Relaxed structures from a DFT study of one W atom on free-standing graphene with a six-atom hole (one ring) whose 6 rim atoms are replaced by N

They can include metastable forms and reference structures, such as a clean host or a free molecule. Learned potentials proposed many of the starting structures, and made any amorphous part.

A slab (C60N6W), relaxed in r2SCAN+rVV10:
67
Lattice="14.7285 0 0 -7.3642 12.7552 0 0 0 14" pbc="T T F"
C 3.61 0.743 6.984
C 6.127 0.71 6.988
C 8.612 0.704 6.994
C 11.125 0.717 6.995
N 2.447 1.424 6.982
C 4.885 1.41 6.986
C 7.369 1.412 6.99
C 9.856 1.401 6.992
N 12.32 1.381 6.989
C 12.309 2.745 6.983
N 0.008 2.832 6.979
C 2.447 2.763 6.984
C 4.899 2.827 6.99
C 7.372 2.829 6.991
C 9.844 2.819 6.988
C -1.164 3.499 6.979
C 1.167 3.502 6.983
C 3.666 3.526 6.991
C 6.138 3.539 6.995
C 8.607 3.535 6.991
C 11.084 3.512 6.984
C -1.223 4.937 6.981
C 1.219 4.939 6.99
C 3.675 4.948 7.002
C 11.06 4.945 6.984
C 6.137 4.956 7.004
C 8.6 4.957 6.995
C -2.451 5.662 6.982
C -0.004 5.657 6.988
C 2.445 5.658 7.002
C 4.904 5.662 7.01
C 7.369 5.675 7.004
C 9.824 5.67 6.991
C -2.464 7.09 6.986
C -0.007 7.087 6.995
C 2.449 7.08 7.011
C 4.906 7.087 7.019
C 7.363 7.095 7.01
C 9.808 7.104 6.994
C -3.698 7.812 6.99
C -1.239 7.8 6.991
C 1.222 7.794 7.006
C 3.683 7.794 7.02
C 6.134 7.807 7.018
C 8.575 7.837 7.003
C -3.717 9.238 6.991
C -1.244 9.223 6.995
C 1.228 9.22 7.009
C 3.692 9.217 7.021
C 6.144 9.224 7.018
C 8.541 9.272 7.003
C -2.483 9.936 6.991
C -0.009 9.927 7.001
C 2.46 9.925 7.015
C 4.914 9.934 7.019
C -4.944 9.994 6.994
N 7.325 9.973 7.009
C -0.004 11.344 6.998
C 2.497 11.346 7.008
N 4.972 11.331 7.01
N -4.966 11.361 6.991
C -2.503 11.356 6.989
C -3.779 12.034 6.987
C 1.246 12.047 7
C 3.757 12.034 7.005
W 6.936 12.017 6.999
C -1.249 12.052 6.991

A slab (C60N6), relaxed in r2SCAN+rVV10:
66
Lattice="14.7285 0 0 -7.3642 12.7552 0 0 0 14" pbc="T T F"
C 3.596 0.741 0.038
C 6.108 0.704 0.043
C 8.578 0.704 0.043
C 11.091 0.741 0.039
N 2.44 1.418 0.036
C 4.865 1.408 0.045
C 7.343 1.407 0.049
C 9.822 1.408 0.046
N 12.247 1.418 0.036
N -0.021 2.839 0.032
C 2.431 2.758 0.037
C 12.255 2.758 0.038
C -1.185 3.501 0.031
C 1.144 3.501 0.031
C 3.644 3.523 0.044
C 11.043 3.523 0.044
C -1.241 4.934 0.025
C 1.2 4.934 0.025
C 3.656 4.952 0.041
C 11.031 4.952 0.041
C -2.474 5.658 0.029
C -0.021 5.65 0.02
C 2.432 5.658 0.029
C 4.883 5.67 0.048
C 9.804 5.67 0.048
C -2.482 7.08 0.024
C -0.021 7.082 0.015
C 2.44 7.08 0.024
C 4.891 7.091 0.043
C 9.796 7.091 0.043
C -3.709 7.798 0.031
C -1.247 7.793 0.015
C 1.206 7.793 0.016
C 3.667 7.798 0.031
C 6.123 7.816 0.047
C 8.564 7.816 0.046
C -3.72 9.227 0.028
C -1.25 9.21 0.016
C 1.208 9.21 0.016
C 3.678 9.227 0.029
C 6.179 9.249 0.041
C 8.508 9.248 0.041
C -2.489 9.926 0.022
C -0.021 9.917 0.017
C 2.448 9.926 0.023
N 7.343 9.911 0.039
C -4.933 9.992 0.035
C 4.891 9.992 0.036
N -4.924 11.332 0.037
C -2.5 11.341 0.028
C -0.021 11.342 0.026
C 2.458 11.341 0.029
N 4.882 11.332 0.038
C -3.768 12.009 0.034
C -1.256 12.046 0.031
C 1.214 12.046 0.032
C 3.726 12.009 0.035
C 4.875 2.824 0.05
C 7.343 2.833 0.057
C 9.812 2.824 0.051
C 6.114 3.539 0.057
C 8.572 3.539 0.057
C 6.117 4.957 0.057
C 8.57 4.957 0.057
C 7.343 5.668 0.058
C 7.343 7.099 0.052
